Relaxed crystal structures

Tl3Sb2Te4I (R-3m), relaxed in r2SCAN+rVV10:
{"group": "R-3m", "cell": {"a": 4.468, "c": 60.199}, "sites": [["I", "3a", 0, 0, 0], ["Tl", "6c", 0, 0, 0.2959], ["Te", "6c", 0, 0, 0.4074], ["Sb", "6c", 0, 0, 0.1024], ["Te", "6c", 0, 0, 0.2026], ["Tl", "3b", 0, 0, 0.5]]}

Pb2In2Sb2Te3 (R-3m), relaxed in r2SCAN+rVV10:
{"group": "R-3m", "cell": {"a": 4.68, "c": 51.594}, "sites": [["Te", "3a", 0, 0, 0], ["Pb", "6c", 0, 0, 0.3692], ["Te", "6c", 0, 0, 0.2645], ["In", "6c", 0, 0, 0.2117], ["Sb", "6c", 0, 0, 0.4727]]}

Pb2Al2Sb2Te3 (R-3m), relaxed in r2SCAN+rVV10:
{"group": "R-3m", "cell": {"a": 4.507, "c": 51.067}, "sites": [["Te", "3a", 0, 0, 0], ["Pb", "6c", 0, 0, 0.3711], ["Te", "6c", 0, 0, 0.2602], ["Al", "6c", 0, 0, 0.2103], ["Sb", "6c", 0, 0, 0.4722]]}

Pb2SbTe2 (R-3m), relaxed in r2SCAN+rVV10:
{"group": "R-3m", "cell": {"a": 4.523, "c": 112.176}, "sites": [["Te", "3a", 0, 0, 0], ["Pb", "6c", 0, 0, 0.3503], ["Te", "6c", 0, 0, 0.7006], ["Pb", "6c", 0, 0, 0.0509], ["Sb", "6c", 0, 0, 0.4014], ["Sb", "6c", 0, 0, 0.7486], ["Te", "6c", 0, 0, 0.0988], ["Pb", "6c", 0, 0, 0.4489], ["Te", "6c", 0, 0, 0.7994], ["Pb", "6c", 0, 0, 0.1497], ["Te", "3b", 0, 0, 0.5]]}

Pb3SnSb2Te4 (R-3m), relaxed in r2SCAN+rVV10:
{"group": "R-3m", "cell": {"a": 4.501, "c": 111.422}, "sites": [["Te", "3a", 0, 0, 0], ["Pb", "6c", 0, 0, 0.3505], ["Te", "6c", 0, 0, 0.7012], ["Sn", "6c", 0, 0, 0.0507], ["Sb", "6c", 0, 0, 0.4], ["Sb", "6c", 0, 0, 0.7475], ["Te", "6c", 0, 0, 0.0979], ["Pb", "6c", 0, 0, 0.4483], ["Te", "6c", 0, 0, 0.799], ["Pb", "6c", 0, 0, 0.1495], ["Te", "3b", 0, 0, 0.5]]}

Tl2Pb6Sb4Te7 (R-3m), no spin, relaxed in r2SCAN+rVV10:
{"group": "R-3m", "cell": {"a": 4.525, "c": 107.152}, "sites": [["Te", "3a", 0, 0, 0], ["Pb", "6c", 0, 0, 0.6844], ["Te", "6c", 0, 0, 0.3688], ["Pb", "6c", 0, 0, 0.0532], ["Te", "6c", 0, 0, 0.7376], ["Pb", "6c", 0, 0, 0.422], ["Te", "6c", 0, 0, 0.1062], ["Tl", "6c", 0, 0, 0.7898], ["Sb", "6c", 0, 0, 0.4768], ["Sb", "6c", 0, 0, 0.1567]]}

Tl2Pb2Sb2Te3 (R-3m), no spin, relaxed in r2SCAN+rVV10:
{"group": "R-3m", "cell": {"a": 4.455, "c": 54.553}, "sites": [["Te", "3a", 0, 0, 0], ["Pb", "6c", 0, 0, 0.7021], ["Te", "6c", 0, 0, 0.4038], ["Tl", "6c", 0, 0, 0.1047], ["Sb", "6c", 0, 0, 0.8198]]}

Tl2Pb2Sb2Te3 (P-3m1), no spin, relaxed in r2SCAN+rVV10:
{"group": "P-3m1", "cell": {"a": 4.526, "c": 16.933}, "sites": [["Te", "1a", 0, 0, 0], ["Pb", "2d", "1/3", "2/3", 0.1118], ["Te", "2d", "1/3", "2/3", 0.7769], ["Tl", "2c", 0, 0, 0.3292], ["Sb", "2d", "1/3", "2/3", 0.4578]]}

Pb2SbTe2 (R-3m), no spin, relaxed in r2SCAN+rVV10:
{"group": "R-3m", "cell": {"a": 4.524, "c": 112.059}, "sites": [["Pb", "3a", 0, 0, 0], ["Sb", "6c", 0, 0, 0.3504], ["Sb", "6c", 0, 0, 0.6976], ["Te", "6c", 0, 0, 0.0478], ["Pb", "6c", 0, 0, 0.398], ["Te", "6c", 0, 0, 0.7484], ["Pb", "6c", 0, 0, 0.0987], ["Te", "6c", 0, 0, 0.4491], ["Pb", "6c", 0, 0, 0.7994], ["Te", "6c", 0, 0, 0.1497], ["Pb", "3b", 0, 0, 0.5]]}

TlBiSbTe2 (R-3m), relaxed in r2SCAN+rVV10:
{"group": "R-3m", "cell": {"a": 4.474, "c": 115.586}, "sites": [["Bi", "3a", 0, 0, 0], ["Te", "6c", 0, 0, 0.3489], ["Tl", "6c", 0, 0, 0.701], ["Te", "6c", 0, 0, 0.0529], ["Bi", "6c", 0, 0, 0.402], ["Sb", "6c", 0, 0, 0.7511], ["Sb", "6c", 0, 0, 0.099], ["Te", "6c", 0, 0, 0.4473], ["Tl", "6c", 0, 0, 0.7991], ["Te", "6c", 0, 0, 0.1511], ["Bi", "3b", 0, 0, 0.5]]}
